Relaxed crystal structures

PtTi2Te4 (R-3m), relaxed in r2SCAN+rVV10:
{"group": "R-3m", "cell": {"a": 3.913, "c": 40.655}, "sites": [["Pt", "3a", 0, 0, 0], ["Ti", "6c", 0, 0, 0.0789], ["Te", "6c", 0, 0, 0.2949], ["Te", "6c", 0, 0, 0.4523]]}

PtTi2Te4 (P2/m), relaxed in r2SCAN+rVV10:
{"group": "P2/m", "cell": {"a": 6.57, "b": 7.921, "c": 14.197, "beta": 93.72}, "sites": [["Pt", "2m", 0.1668, 0, 0.0566], ["Pt", "2n", 0.3652, 0.5, 0.0641], ["Ti", "2i", 0, 0.3021, 0], ["Ti", "2j", 0.5, 0.1995, 0], ["Ti", "1g", 0.5, 0, 0.5], ["Ti", "1h", 0.5, 0.5, 0.5], ["Ti", "2k", 0, 0.2499, 0.5], ["Te", "4o", 0.2638, 0.2497, 0.1704], ["Te", "2m", 0.74, 0, 0.1245], ["Te", "2n", 0.7881, 0.5, 0.1211], ["Te", "2m", 0.146, 0, 0.3836], ["Te", "2n", 0.1451, 0.5, 0.3833], ["Te", "4o", 0.6475, 0.2501, 0.3823]]}

PtTi2Te4 (P21/m), relaxed in r2SCAN+rVV10:
{"group": "P2_1/m", "cell": {"a": 6.836, "b": 3.873, "c": 26.535, "beta": 85.87}, "sites": [["Ti", "2e", 0.3, 0.25, 0.9978], ["Te", "2e", 0.5668, 0.25, 0.07], ["Te", "2e", 0.0622, 0.75, 0.0556], ["Ti", "2e", 0.1951, 0.25, 0.1237], ["Te", "2e", 0.8468, 0.25, 0.1835], ["Te", "2e", 0.35, 0.75, 0.1873], ["Ti", "2e", 0.1462, 0.25, 0.2501], ["Ti", "2e", 0.6786, 0.75, 0.2486], ["Te", "2e", 0.4764, 0.25, 0.3073], ["Te", "2e", 0.9761, 0.75, 0.3129], ["Te", "2e", 0.7752, 0.25, 0.4236], ["Te", "2e", 0.2759, 0.75, 0.4234], ["Pt", "2e", 0.0925, 0.25, 0.4713], ["Pt", "2e", 0.5926, 0.75, 0.4715]]}

PtTi2Te4 (C2/m), relaxed in r2SCAN+rVV10:
{"group": "C2/m", "cell": {"a": 119.83, "b": 3.828, "c": 8.071, "beta": 96.65}, "sites": [["Ti", "2a", 0, 0, 0], ["Ti", "2c", 0, 0, 0.5], ["Pt", "4i", 0, 0.5, 0.2503], ["Pt", "4i", 0.0161, 0, 0.2779], ["Pt", "4i", 0.0162, 0, 0.7775], ["Pt", "4i", 0.016, 0.5, 0.0264], ["Pt", "4i", 0.0161, 0.5, 0.5287], ["Te", "4i", 0.0312, 0.5, 0.3019], ["Te", "4i", 0.0314, 0.5, 0.8057], ["Ti", "4i", 0.0549, 0.5, 0.3294], ["Te", "4i", 0.0525, 0, 0.0915], ["Te", "4i", 0.0531, 0, 0.5776], ["Ti", "4i", 0.0764, 0, 0.6011], ["Te", "4i", 0.0774, 0.5, 0.3518], ["Te", "4i", 0.0762, 0.5, 0.8485], ["Ti", "4i", 0.0993, 0.5, 0.8583], ["Te", "4i", 0.0996, 0, 0.6105], ["Te", "4i", 0.0995, 0, 0.107], ["Ti", "4i", 0.1226, 0, 0.1119], ["Te", "4i", 0.1225, 0.5, 0.863], ["Te", "4i", 0.1227, 0.5, 0.3609], ["Ti", "4i", 0.1458, 0.5, 0.3647], ["Te", "4i", 0.1457, 0, 0.1154], ["Te", "4i", 0.1458, 0, 0.6136], ["Ti", "4i", 0.169, 0, 0.6174], ["Te", "4i", 0.1688, 0.5, 0.3679], ["Te", "4i", 0.169, 0.5, 0.8661], ["Ti", "4i", 0.1921, 0.5, 0.8698], ["Te", "4i", 0.192, 0, 0.6202], ["Te", "4i", 0.1922, 0, 0.1186], ["Ti", "4i", 0.2153, 0, 0.122], ["Te", "4i", 0.2152, 0.5, 0.8724], ["Te", "4i", 0.2153, 0.5, 0.3708], ["Ti", "4i", 0.2384, 0.5, 0.374], ["Te", "4i", 0.2383, 0, 0.1247], ["Te", "4i", 0.2385, 0, 0.6231]]}

PtTi2Te4 (P21/m), relaxed in r2SCAN+rVV10:
{"group": "P2_1/m", "cell": {"a": 8.028, "b": 3.768, "c": 24.29, "beta": 104.15}, "sites": [["Pt", "2e", 0.1269, 0.75, 0.0031], ["Pt", "2e", 0.6295, 0.75, 0.0107], ["Ti", "2e", 0.9481, 0.75, 0.0859], ["Te", "2e", 0.2168, 0.25, 0.0892], ["Te", "2e", 0.6876, 0.25, 0.0915], ["Ti", "2e", 0.2551, 0.25, 0.2073], ["Te", "2e", 1, 0.75, 0.2029], ["Te", "2e", 0.5072, 0.75, 0.2069], ["Ti", "2e", 0.5563, 0.75, 0.3242], ["Te", "2e", 0.3003, 0.25, 0.3218], ["Te", "2e", 0.8073, 0.25, 0.3244], ["Ti", "2e", 0.8523, 0.25, 0.4413], ["Te", "2e", 0.5976, 0.75, 0.4397], ["Te", "2e", 0.1049, 0.75, 0.4424]]}

PtTi2Te4 (P21/m), relaxed in r2SCAN+rVV10:
{"group": "P2_1/m", "cell": {"a": 6.592, "b": 3.922, "c": 28.325, "beta": 86.28}, "sites": [["Ti", "2e", 0.0939, 0.25, 0.0329], ["Pt", "2e", 0.6429, 0.25, 0.0076], ["Pt", "2e", 0.8522, 0.75, 0.055], ["Te", "2e", 0.2324, 0.75, 0.089], ["Te", "2e", 0.6508, 0.25, 0.1013], ["Te", "2e", -0.0155, 0.25, 0.2095], ["Te", "2e", 0.4833, 0.75, 0.2114], ["Ti", "2e", 0.3025, 0.25, 0.27], ["Ti", "2e", 0.8054, 0.75, 0.2695], ["Te", "2e", 0.6237, 0.25, 0.3279], ["Te", "2e", 0.1226, 0.75, 0.3284], ["Te", "2e", 0.9303, 0.25, 0.4413], ["Te", "2e", 0.4307, 0.75, 0.4412], ["Ti", "2e", 0.25, 0.25, 0.4999]]}

PtTi2Te4 (Cm), relaxed in r2SCAN+rVV10:
{"group": "Im", "cell": {"a": 7.424, "b": 3.799, "c": 12.684, "beta": 81.59}, "sites": [["Ti", "2a", 0, 0, 0.005], ["Pt", "2a", 0.8916, 0, 0.2214], ["Ti", "2a", 0.0898, 0, 0.7589], ["Te", "2a", 0.358, 0, 0.3728], ["Te", "2a", 0.6469, 0, 0.6287], ["Te", "2a", 0.3517, 0, 0.8813], ["Te", "2a", 0.6237, 0, 0.1016]]}

Ti2OsTe4 (Cm), relaxed in r2SCAN+rVV10:
{"group": "Im", "cell": {"a": 6.541, "b": 3.857, "c": 13.049, "beta": 92.06}, "sites": [["Ti", "2a", 0, 0, 0.005], ["Os", "2a", 0.9487, 0, 0.2586], ["Ti", "2a", 0.0719, 0, 0.7469], ["Te", "2a", 0.3382, 0, 0.3595], ["Te", "2a", 0.6532, 0, 0.6518], ["Te", "2a", 0.3599, 0, 0.89], ["Te", "2a", 0.6532, 0, 0.1117]]}

TiPt5Te2 (I4/mmm), relaxed in r2SCAN+rVV10:
{"group": "I4/mmm", "cell": {"a": 3.969, "c": 19.242}, "sites": [["Ti", "2a", 0, 0, 0], ["Pt", "2b", 0, 0, 0.5], ["Pt", "8g", 0, 0.5, 0.098], ["Te", "4e", 0, 0, 0.3079]]}

PtTi2Te4 (Cm), relaxed in r2SCAN+rVV10:
{"group": "Cm", "cell": {"a": 130.897, "b": 3.819, "c": 8.082, "beta": 93.34}, "sites": [["Ti", "2a", 0, 0, 0], ["Ti", "2a", 0.0001, 0, 0.4993], ["Pt", "2a", 0.0003, 0.5, 0.2491], ["Pt", "2a", 0.0004, 0.5, 0.7507], ["Pt", "2a", 0.0152, 0, 0.2611], ["Pt", "2a", 0.0153, 0, 0.7665], ["Pt", "2a", 0.0147, 0.5, 0.013], ["Pt", "2a", 0.0145, 0.5, 0.5145], ["Pt", "2a", 0.4855, 0.5, 0.2363], ["Pt", "2a", 0.4857, 0.5, 0.7354], ["Pt", "2a", 0.4855, 0, 0.9874], ["Pt", "2a", 0.4855, 0, 0.4845], ["Ti", "2a", 0.0313, 0, 0.0311], ["Te", "2a", 0.0302, 0.5, 0.2914], ["Te", "2a", 0.0305, 0.5, 0.7711], ["Ti", "2a", 0.0512, 0.5, 0.2661], ["Te", "2a", 0.0516, 0, 0.0155], ["Te", "2a", 0.0507, 0, 0.5179], ["Ti", "2a", 0.0718, 0, 0.5012], ["Te", "2a", 0.0721, 0.5, 0.2529], ["Te", "2a", 0.0719, 0.5, 0.7503], ["Ti", "2a", 0.0929, 0.5, 0.7339], ["Te", "2a", 0.0929, 0, 0.4857], ["Te", "2a", 0.093, 0, -0.016], ["Ti", "2a", 0.114, 0, 0.9656], ["Te", "2a", 0.114, 0.5, 0.7173], ["Te", "2a", 0.1141, 0.5, 0.2156], ["Ti", "2a", 0.1351, 0.5, 0.1983], ["Te", "2a", 0.1351, 0, 0.9502], ["Te", "2a", 0.1353, 0, 0.4481], ["Ti", "2a", 0.1562, 0, 0.4314], ["Te", "2a", 0.1562, 0.5, 0.1829], ["Te", "2a", 0.1564, 0.5, 0.6808], ["Ti", "2a", 0.1774, 0.5, 0.6644], ["Te", "2a", 0.1773, 0, 0.4155], ["Te", "2a", 0.1775, 0, 0.9134], ["Ti", "2a", 0.1985, 0, 0.8972], ["Te", "2a", 0.1984, 0.5, 0.6481], ["Te", "2a", 0.1986, 0.5, 0.1461], ["Ti", "2a", 0.2196, 0.5, 0.1299], ["Te", "2a", 0.2195, 0, 0.8806], ["Te", "2a", 0.2197, 0, 0.3788], ["Ti", "2a", 0.2407, 0, 0.3625], ["Te", "2a", 0.2406, 0.5, 0.1133], ["Te", "2a", 0.2408, 0.5, 0.6115], ["Ti", "2a", 0.2619, 0.5, 0.5951], ["Te", "2a", 0.2618, 0, 0.346], ["Te", "2a", 0.262, 0, 0.8441], ["Ti", "2a", 0.283, 0, 0.8276], ["Te", "2a", 0.2829, 0.5, 0.5784], ["Te", "2a", 0.2831, 0.5, 0.0765], ["Ti", "2a", 0.3041, 0.5, 0.0601], ["Te", "2a", 0.304, 0, 0.8106], ["Te", "2a", 0.3042, 0, 0.3086], ["Ti", "2a", 0.3253, 0, 0.2924], ["Te", "2a", 0.3251, 0.5, 0.0425], ["Te", "2a", 0.3253, 0.5, 0.5405], ["Ti", "2a", 0.3464, 0.5, 0.5241], ["Te", "2a", 0.3462, 0, 0.2737], ["Te", "2a", 0.3464, 0, 0.7721], ["Ti", "2a", 0.3675, 0, 0.7544], ["Te", "2a", 0.3673, 0.5, 0.5042], ["Te", "2a", 0.3675, 0.5, 0.0032], ["Ti", "2a", 0.3885, 0.5, -0.0173], ["Te", "2a", 0.3884, 0, 0.7334], ["Te", "2a", 0.3886, 0, 0.2325], ["Ti", "2a", 0.4094, 0, 0.2088], ["Te", "2a", 0.4096, 0.5, 0.9625], ["Te", "2a", 0.4091, 0.5, 0.4655], ["Ti", "2a", 0.4294, 0.5, 0.4333], ["Te", "2a", 0.4308, 0, 0.1923], ["Te", "2a", 0.4307, 0, 0.6873], ["Pt", "2a", 0.451, 0, 0.7156], ["Te", "2a", 0.4509, 0.5, 0.4815], ["Te", "2a", 0.4511, 0.5, 0.9456], ["Te", "2a", 0.4714, 0, 0.2196], ["Te", "2a", 0.472, 0, 0.7255]]}

PtTi2Te4 (C2/m), relaxed in r2SCAN+rVV10:
{"group": "C2/m", "cell": {"a": 31.519, "b": 3.935, "c": 20.896, "beta": 119.24}, "sites": [["Pt", "4i", 0.0956, 0, 0.2469], ["Pt", "4i", 0.0978, 0, 0.9021], ["Pt", "4i", 0.4031, 0, 0.9229], ["Ti", "4i", 0.1251, 0, 0.8015], ["Ti", "4i", 0.1306, 0, 0.5013], ["Ti", "4i", 0.1353, 0, 0.1672], ["Ti", "4i", 0.3633, 0, 0.0076], ["Ti", "4i", 0.3673, 0, 0.6529], ["Ti", "4i", 0.3715, 0, 0.3477], ["Te", "4i", 0.0523, 0, 0.9809], ["Te", "4i", 0.0665, 0, 0.3489], ["Te", "4i", 0.0654, 0, 0.6548], ["Te", "4i", 0.191, 0, 0.6495], ["Te", "4i", 0.191, 0, 0.3256], ["Te", "4i", 0.1935, 0, 0.9756], ["Te", "4i", 0.3067, 0, 0.8498], ["Te", "4i", 0.3086, 0, 0.5067], ["Te", "4i", 0.313, 0, 0.1948], ["Te", "4i", 0.4318, 0, 0.4968], ["Te", "4i", 0.4437, 0, 0.1983], ["Te", "4i", 0.4504, 0, 0.8457]]}

PtTiTe2 (P3m1), relaxed in r2SCAN+rVV10:
{"group": "P3m1", "cell": {"a": 4.114, "c": 7.101}, "sites": [["Pt", "1b", "1/3", "2/3", 0.5], ["Te", "1a", 0, 0, 0.678], ["Ti", "1c", "2/3", "1/3", 0.3535], ["Te", "1b", "1/3", "2/3", 0.129]]}

PtTi2Te4 (P3), relaxed in r2SCAN+rVV10:
{"group": "P3", "cell": {"a": 11.127, "c": 14.4}, "sites": [["Pt", "1b", "1/3", "2/3", 0.25], ["Pt", "3d", 0.6194, 0.5251, 0.2536], ["Pt", "3d", 0.0467, 0.8071, 0.2519], ["Te", "1b", "1/3", "2/3", 0.0684], ["Te", "3d", 0.6199, 0.5239, 0.0719], ["Te", "3d", 0.0469, 0.8089, 0.0704], ["Ti", "1c", "2/3", "1/3", 0.1826], ["Ti", "3d", 0.9531, 0.1908, 0.181], ["Ti", "3d", 0.3824, 0.477, 0.1801], ["Te", "1a", 0, 0, 0.3319], ["Te", "3d", 0.2844, 0.8545, 0.3352], ["Te", "3d", 0.7139, 0.1439, 0.3366], ["Te", "1a", 0, 0, 0.5846], ["Te", "1b", "1/3", "2/3", 0.5761], ["Te", "1c", "2/3", "1/3", 0.5728], ["Te", "3d", 0.3321, -0.0013, 0.5803], ["Te", "3d", 0.6645, -0.0066, 0.5793], ["Ti", "3d", 0.1088, 0.2215, 0.7026], ["Ti", "3d", 0.4421, 0.8834, 0.6999], ["Ti", "3d", 0.7932, 0.5795, 0.6983], ["Te", "3d", 0.2182, 0.1089, 0.8266], ["Te", "3d", 0.5552, 0.7765, 0.8226], ["Te", "3d", 0.913, 0.4607, 0.8304], ["Pt", "1c", "2/3", "1/3", 0.755]]}
